Relaxed crystal structures

Y3CN (Imm2), relaxed in r2SCAN:
{"group": "Imm2", "cell": {"a": 3.55, "b": 5.021, "c": 10.79}, "sites": [["Y", "2b", 0, 0.5, 0], ["Y", "2b", 0, 0.5, 0.3156], ["Y", "2b", 0, 0.5, 0.6802], ["C", "2a", 0, 0, 0.3343], ["N", "2a", 0, 0, 0.6679]]}

Y3CO (C2/m), relaxed in r2SCAN:
{"group": "C2/m", "cell": {"a": 6.141, "b": 10.587, "c": 6.158, "beta": 109.45}, "sites": [["Y", "4i", 0.2608, 0, 0.2538], ["Y", "8j", 0.2431, 0.3407, 0.2623], ["C", "2b", 0, 0.5, 0], ["C", "2c", 0, 0, 0.5], ["O", "4h", 0, 0.3378, 0.5]]}

Y3ON (C2/m), relaxed in r2SCAN:
{"group": "C2/m", "cell": {"a": 6.035, "b": 10.385, "c": 6.069, "beta": 109.63}, "sites": [["Y", "4i", 0.2688, 0, 0.2583], ["Y", "8j", 0.2472, 0.3379, 0.2678], ["O", "2b", 0, 0.5, 0], ["O", "2c", 0, 0, 0.5], ["N", "4h", 0, 0.3325, 0.5]]}

Y3CO (C2), relaxed in r2SCAN:
{"group": "C2", "cell": {"a": 6.13, "b": 10.6, "c": 6.157, "beta": 109.68}, "sites": [["Y", "4c", 0.2628, 0, 0.2591], ["Y", "4c", 0.2463, 0.3413, 0.263], ["Y", "4c", 0.2478, 0.6627, 0.2673], ["O", "2a", 0, 0.4974, 0], ["C", "2b", 0, 0.0011, 0.5], ["C", "2b", 0, 0.3343, 0.5], ["O", "2b", 0, 0.6658, 0.5]]}

Y3CO (C2/m), relaxed in r2SCAN:
{"group": "C2/m", "cell": {"a": 18.268, "b": 3.556, "c": 6.119, "beta": 108.35}, "sites": [["Y", "4i", 0.0816, 0, 0.7542], ["Y", "4i", 0.2433, 0, 0.2263], ["Y", "4i", 0.4208, 0, 0.764], ["O", "2a", 0, 0, 0], ["O", "2d", 0.5, 0, 0.5], ["C", "4i", 0.3379, 0, 0.0055]]}

Y3CH (C2/m), relaxed in r2SCAN:
{"group": "C2/m", "cell": {"a": 6.252, "b": 10.768, "c": 6.317, "beta": 109.97}, "sites": [["Y", "4i", 0.2686, 0, 0.2546], ["Y", "8j", 0.2491, 0.3254, 0.268], ["H", "2b", 0, 0.5, 0], ["H", "2c", 0, 0, 0.5], ["C", "4h", 0, 0.3348, 0.5]]}

Y3BO (C2/m), relaxed in PBEsol:
{"group": "C2/m", "cell": {"a": 6.148, "b": 10.842, "c": 6.118, "beta": 108.79}, "sites": [["Y", "4i", 0.266, 0, 0.2579], ["Y", "8j", 0.2567, 0.3465, 0.2561], ["O", "2b", 0, 0.5, 0], ["O", "2c", 0, 0, 0.5], ["B", "4h", 0, 0.3291, 0.5]]}

Y3CN (C2/m), relaxed in r2SCAN:
{"group": "C2/m", "cell": {"a": 6.195, "b": 10.723, "c": 6.182, "beta": 109.66}, "sites": [["Y", "4i", 0.2719, 0, 0.2567], ["Y", "8j", 0.2514, 0.3429, 0.2692], ["N", "2b", 0, 0.5, 0], ["N", "2c", 0, 0, 0.5], ["C", "4h", 0, 0.3341, 0.5]]}

Y3CN (Fddd), relaxed in r2SCAN:
{"group": "Fddd", "origin": 2, "cell": {"a": 7.118, "b": 10.102, "c": 21.483}, "sites": [["Y", "16e", 0.8894, 0.125, 0.125], ["Y", "32h", 0.6156, 0.3841, 0.0466], ["C", "16g", 0.125, 0.125, 0.042], ["N", "16g", 0.125, 0.125, 0.8763]]}

Y3AlB (Pm-3m), relaxed in PBEsol:
{"group": "Pm-3m", "cell": {"a": 4.953}, "sites": [["Y", "3c", 0, 0.5, 0.5], ["Al", "1a", 0, 0, 0], ["B", "1b", 0.5, 0.5, 0.5]]}

Y3CN (P3m1), relaxed in r2SCAN:
{"group": "P3m1", "cell": {"a": 3.568, "c": 8.946}, "sites": [["Y", "1a", 0, 0, 0], ["C", "1b", "1/3", "2/3", 0.1599], ["Y", "1c", "2/3", "1/3", 0.3033], ["N", "1c", "2/3", "1/3", 0.8162], ["Y", "1b", "1/3", "2/3", 0.6919]]}

Y3CO (C2/m), relaxed in r2SCAN:
{"group": "C2/m", "cell": {"a": 15.479, "b": 3.533, "c": 7.101, "beta": 103.71}, "sites": [["Y", "4i", 0.1604, 0, 0.0949], ["Y", "4i", 0.168, 0, 0.5725], ["Y", "4i", 0.5042, 0, 0.2573], ["O", "2a", 0, 0, 0], ["O", "2c", 0, 0, 0.5], ["C", "4i", 0.3392, 0, 0.6712]]}

Y3CS (C2/m), relaxed in PBEsol:
{"group": "C2/m", "cell": {"a": 6.423, "b": 11.033, "c": 6.562, "beta": 111.2}, "sites": [["Y", "4i", 0.2735, 0, 0.2717], ["Y", "8j", 0.2366, 0.3194, 0.2738], ["S", "2b", 0, 0.5, 0], ["S", "2c", 0, 0, 0.5], ["C", "4h", 0, 0.3359, 0.5]]}

Y3CP (C2/m), relaxed in r2SCAN:
{"group": "C2/m", "cell": {"a": 6.602, "b": 11.26, "c": 6.772, "beta": 110.61}, "sites": [["Y", "4i", 0.2827, 0, 0.279], ["Y", "8j", 0.2364, 0.3223, 0.2792], ["P", "2b", 0, 0.5, 0], ["P", "2c", 0, 0, 0.5], ["C", "4h", 0, 0.3347, 0.5]]}

Y3NS (C2/m), relaxed in PBEsol:
{"group": "C2/m", "cell": {"a": 6.325, "b": 10.809, "c": 6.472, "beta": 111.47}, "sites": [["Y", "4i", 0.272, 0, 0.2699], ["Y", "8j", 0.2349, 0.3194, 0.275], ["S", "2b", 0, 0.5, 0], ["S", "2c", 0, 0, 0.5], ["N", "4h", 0, 0.3373, 0.5]]}

Y3CS (C2), relaxed in PBEsol:
{"group": "C2", "cell": {"a": 6.498, "b": 11.039, "c": 6.371, "beta": 110.31}, "sites": [["Y", "4c", 0.2725, 0.99, 0.2391], ["Y", "4c", 0.2147, 0.342, 0.2516], ["Y", "4c", 0.2453, 0.6702, 0.2399], ["C", "2a", 0, 0.5035, 0], ["S", "2b", 0, 0.0025, 0.5], ["C", "2b", 0, 0.3353, 0.5], ["S", "2b", 0, 0.6705, 0.5]]}

Y3CCl (C2/m), relaxed in r2SCAN:
{"group": "C2/m", "cell": {"a": 6.46, "b": 11.182, "c": 6.633, "beta": 112.23}, "sites": [["Y", "4i", 0.2686, 0, 0.2687], ["Y", "8j", 0.2344, 0.3135, 0.2736], ["Cl", "2b", 0, 0.5, 0], ["Cl", "2c", 0, 0, 0.5], ["C", "4h", 0, 0.3367, 0.5]]}

Y3CO (Fddd), relaxed in r2SCAN:
{"group": "Fddd", "origin": 2, "cell": {"a": 7.103, "b": 9.999, "c": 21.22}, "sites": [["Y", "16e", 0.8888, 0.125, 0.125], ["Y", "32h", 0.6174, 0.3824, 0.0442], ["C", "16g", 0.125, 0.125, 0.0414], ["O", "16g", 0.125, 0.125, 0.8769]]}
